Relaxed point defects in SnMg2Se3 (C2/c)

Each is one defect in a periodic cell, named by the atoms that it adds and removes. Nearby atoms may have rearranged, and its site needn't be the most stable one. Unless it was free, the lattice is the bulk crystal's, which may come from another functional.

One interstitial H atom (HMg16Se24Sn8, charge +1), loosely relaxed in r2SCAN:
49
Lattice="-5.793 -6.0603 6.5073 5.793 -6.0603 -6.5073 8.1822 -6.0603 6.5781" pbc="T T T"
Se 6.533 -7.206 -3.246
Mg 7.563 -9.149 -1.616
Sn 4.08 -7.075 -1.632
Se 1.894 -11.015 -0.026
Se 5.252 -9.118 -0.003
Se 1.56 -7.193 -0.005
Se 5.395 -4.952 0.033
Se 1.678 -3.036 0.028
Se 8.893 -11.022 0.053
Mg -0.672 -6.843 1.407
Mg 3.005 -9.029 1.5
Mg 2.911 -13.101 1.641
Sn -0.585 -11.184 1.557
Mg 9.906 -13.144 1.688
Sn 6.401 -11.127 1.662
Mg 9.928 -9.072 1.686
Mg 6.413 -7.073 1.678
Sn 2.89 -5.083 1.658
Mg -0.605 -2.999 1.652
H -0.536 -8.444 3.245
Se 7.751 -13.26 3.306
Se 3.84 -10.958 3.263
Se 10.929 -11.001 3.321
Se 0.801 -9.228 3.263
Se 7.575 -9.106 3.279
Se -2.609 -7.281 3.25
Se 4.24 -7.191 3.289
Se 0.427 -4.978 3.256
Se 4.063 -3.04 3.289
Mg 8.743 -15.202 4.932
Sn 5.247 -13.152 4.893
Mg 8.732 -11.135 4.898
Mg 5.233 -9.132 4.887
Sn 8.735 -7.079 4.932
Mg -1.721 -5.116 4.888
Mg 5.252 -5.049 4.91
Mg 1.8 -11.277 5.031
Sn 1.803 -7.044 4.964
Mg -1.911 -9.21 5.089
Se 6.559 -10.932 6.526
Se -0.722 -7.232 6.52
Se 6.291 -7.163 6.531
Se 6.433 -15.13 6.557
Se 2.776 -13.291 6.55
Se 2.963 -9.116 6.567
Sn 4.091 -11.11 8.202
Mg 0.612 -9.057 8.168
Se 1.611 -10.995 9.794
Se 5.293 -9.102 9.813

One interstitial H atom (HMg16Se24Sn8, charge -1), loosely relaxed in r2SCAN:
49
Lattice="-5.793 -6.0603 6.5073 5.793 -6.0603 -6.5073 8.1822 -6.0603 6.5781" pbc="T T T"
Se 6.532 -7.235 -3.204
Sn 4.027 -7.04 -1.646
Mg 7.499 -9.243 -1.531
H 6.57 -11.249 -0.623
Se 1.898 -10.98 0.017
Se 1.568 -7.178 -0.022
Se 5.408 -4.968 0.026
Se 1.678 -3.06 -0.01
Se 5.113 -8.995 0.083
Se 9.166 -10.997 0.151
Sn 6.427 -11.114 1.373
Sn -0.553 -11.077 1.638
Mg -0.592 -7.073 1.6
Sn 2.914 -5.068 1.628
Mg -0.61 -2.967 1.571
Mg 9.917 -13.151 1.677
Mg 2.848 -13.123 1.688
Mg 2.855 -9.032 1.701
Mg 9.942 -8.994 1.708
Mg 6.387 -7.049 1.691
Se 0.357 -4.931 3.14
Se 7.742 -13.261 3.299
Se 3.884 -11.004 3.281
Se 10.912 -10.968 3.344
Se 0.576 -9.069 3.292
Se 7.566 -9.092 3.276
Se -2.725 -7.184 3.256
Se 4.235 -7.161 3.306
Se 4.042 -3.083 3.32
Mg 8.755 -15.177 4.924
Sn 5.243 -13.119 4.877
Mg 1.766 -11.101 4.892
Mg 8.691 -11.122 4.891
Mg -1.763 -9.168 4.871
Mg 5.231 -9.133 4.88
Sn 8.738 -7.109 4.913
Mg -1.681 -5.081 4.949
Mg 5.296 -5.077 4.901
Sn 1.645 -6.824 5.018
Se 2.748 -13.291 6.544
Se 6.539 -11 6.526
Se 6.297 -7.227 6.541
Se 6.492 -15.109 6.565
Se 2.91 -9.07 6.552
Se -0.881 -7.336 6.579
Sn 4.08 -11.095 8.145
Mg 0.597 -9.061 8.17
Se 1.615 -10.981 9.795
Se 5.268 -9.094 9.807

One interstitial H atom (HMg16Se24Sn8, atomic moments summing to 0.5 μB), loosely relaxed in r2SCAN:
49
Lattice="-5.793 -6.0603 6.5073 5.793 -6.0603 -6.5073 8.1822 -6.0603 6.5781" pbc="T T T"
Se 6.564 -7.228 -3.249
Sn 4.091 -7.106 -1.651
Mg 7.576 -9.161 -1.617
Se 1.937 -11.022 -0.031
Se 8.907 -11.011 0.031
Se 5.254 -9.118 0.006
Se 1.624 -7.205 -0.032
Se 5.43 -4.982 0.037
Se 1.725 -3.029 -0.033
Mg -0.524 -6.947 1.455
Mg 2.91 -13.143 1.616
Sn -0.55 -11.135 1.613
Mg 2.961 -9.081 1.62
Mg 9.904 -9.107 1.644
Sn 2.902 -5.049 1.648
Mg -0.59 -3.003 1.594
Mg 9.909 -13.16 1.658
Sn 6.43 -11.133 1.662
Mg 6.405 -7.095 1.663
Se -2.587 -7.265 3.247
Se 0.42 -4.951 3.213
Se 7.765 -13.246 3.309
Se 3.98 -11.033 3.265
Se 10.943 -10.989 3.317
Se 0.778 -9.219 3.253
Se 7.596 -9.095 3.272
Se 4.263 -7.22 3.287
Se 4.067 -3.03 3.279
H -1.195 -8.134 3.364
Sn 8.758 -6.958 4.8
Mg 8.763 -15.185 4.942
Sn 5.267 -13.127 4.926
Mg 1.813 -11.164 4.915
Mg 8.75 -11.113 4.932
Mg 5.253 -9.144 4.945
Sn 1.792 -7.161 4.906
Mg 5.227 -5.095 4.937
Mg -1.677 -5.044 4.902
Mg -1.769 -9.306 5.069
Se 2.776 -13.269 6.545
Se 6.586 -11.002 6.548
Se -0.724 -7.239 6.5
Se 6.468 -15.142 6.586
Se 2.938 -9.115 6.564
Se 6.258 -7.188 6.552
Mg 0.6 -9.024 8.141
Sn 3.972 -11.207 8.354
Se 1.515 -10.933 9.798
Se 5.282 -9.123 9.822
